Relaxed crystal structures

Ba3Ca4Au4 (Immm), relaxed in r2SCAN+rVV10:
{"group": "Immm", "cell": {"a": 4.336, "b": 9.382, "c": 17.513}, "sites": [["Ba", "2a", 0, 0, 0], ["Ba", "4j", 0.5, 0, 0.3971], ["Ca", "8l", 0, 0.3116, 0.3258], ["Au", "4h", 0, 0.2203, 0.5], ["Au", "4i", 0, 0, 0.2446]]}

BaCaAg3 (Cmcm), relaxed in r2SCAN+rVV10:
{"group": "Cmcm", "cell": {"a": 4.192, "b": 28.22, "c": 4.713}, "sites": [["Ba", "4c", 0, 0.0757, 0.25], ["Ca", "4c", 0, 0.7925, 0.25], ["Ag", "4c", 0, 0.374, 0.25], ["Ag", "4c", 0, 0.4738, 0.25], ["Ag", "4c", 0, 0.6804, 0.25]]}

BaCaAg3 (Cmcm), relaxed in PBEsol:
{"group": "Cmcm", "cell": {"a": 4.156, "b": 28.023, "c": 4.686}, "sites": [["Ba", "4c", 0, 0.0757, 0.25], ["Ca", "4c", 0, 0.7927, 0.25], ["Ag", "4c", 0, 0.3742, 0.25], ["Ag", "4c", 0, 0.4738, 0.25], ["Ag", "4c", 0, 0.6804, 0.25]]}

NaBaCa (Imma), relaxed in r2SCAN+rVV10:
{"group": "Imma", "cell": {"a": 7.397, "b": 7.624, "c": 10.456}, "sites": [["Na", "4c", 0.25, 0.25, 0.25], ["Ba", "4e", 0, 0.25, 0.6257], ["Ca", "4a", 0, 0, 0]]}

NaBaCa (P4/nmm), relaxed in r2SCAN+rVV10:
{"group": "P4/nmm", "origin": 2, "cell": {"a": 4.55, "c": 14.026}, "sites": [["Na", "2c", 0.25, 0.25, 0.0604], ["Ba", "2c", 0.25, 0.25, 0.7558], ["Ca", "2c", 0.25, 0.25, 0.431]]}

Ba3CaZn2 (P4mm), relaxed in r2SCAN+rVV10:
{"group": "P4mm", "cell": {"a": 4.013, "c": 14.552}, "sites": [["Ba", "1a", 0, 0, 0], ["Ba", "1a", 0, 0, 0.2646], ["Ba", "1b", 0.5, 0.5, 0.5276], ["Ca", "1b", 0.5, 0.5, 0.775], ["Zn", "1a", 0, 0, 0.671], ["Zn", "1b", 0.5, 0.5, 0.1322]]}

Ba3CaZn2 (P4mm), relaxed in PBEsol:
{"group": "P4mm", "cell": {"a": 3.963, "c": 14.153}, "sites": [["Ba", "1a", 0, 0, 0], ["Ba", "1a", 0, 0, 0.2678], ["Ba", "1b", 0.5, 0.5, 0.5248], ["Ca", "1b", 0.5, 0.5, 0.7764], ["Zn", "1a", 0, 0, 0.669], ["Zn", "1b", 0.5, 0.5, 0.1348]]}

Ba2CaSb2 (P21/c), relaxed in r2SCAN+rVV10:
{"group": "P2_1/c", "cell": {"a": 10.705, "b": 8.904, "c": 8.727, "beta": 96.34}, "sites": [["Ba", "4e", 0.0776, 0.2302, 0.0259], ["Ba", "4e", 0.3302, 0.6836, 0.9704], ["Ca", "4e", 0.3755, 0.0986, 0.8452], ["Sb", "4e", 0.128, 0.5638, 0.2428], ["Sb", "4e", 0.3932, 0.0912, 0.205]]}

Ba2CaAs2 (Cmcm), relaxed in r2SCAN+rVV10:
{"group": "Cmcm", "cell": {"a": 4.624, "b": 14.968, "c": 10.146}, "sites": [["Ba", "8f", 0, 0.3553, 0.0621], ["Ca", "4c", 0, 0.0956, 0.25], ["As", "4a", 0, 0, 0], ["As", "4c", 0, 0.7257, 0.25]]}

Ba3As2 (Pnma), relaxed in r2SCAN+rVV10:
{"group": "Pnma", "cell": {"a": 12.97, "b": 4.738, "c": 12.046}, "sites": [["Ba", "4c", 0.6155, 0.75, 0.0472], ["Ba", "4c", 0.4556, 0.75, 0.3734], ["Ba", "4c", 0.732, 0.25, 0.3017], ["As", "4c", 0.4977, 0.25, 0.1924], ["As", "4c", 0.6951, 0.75, 0.4927]]}
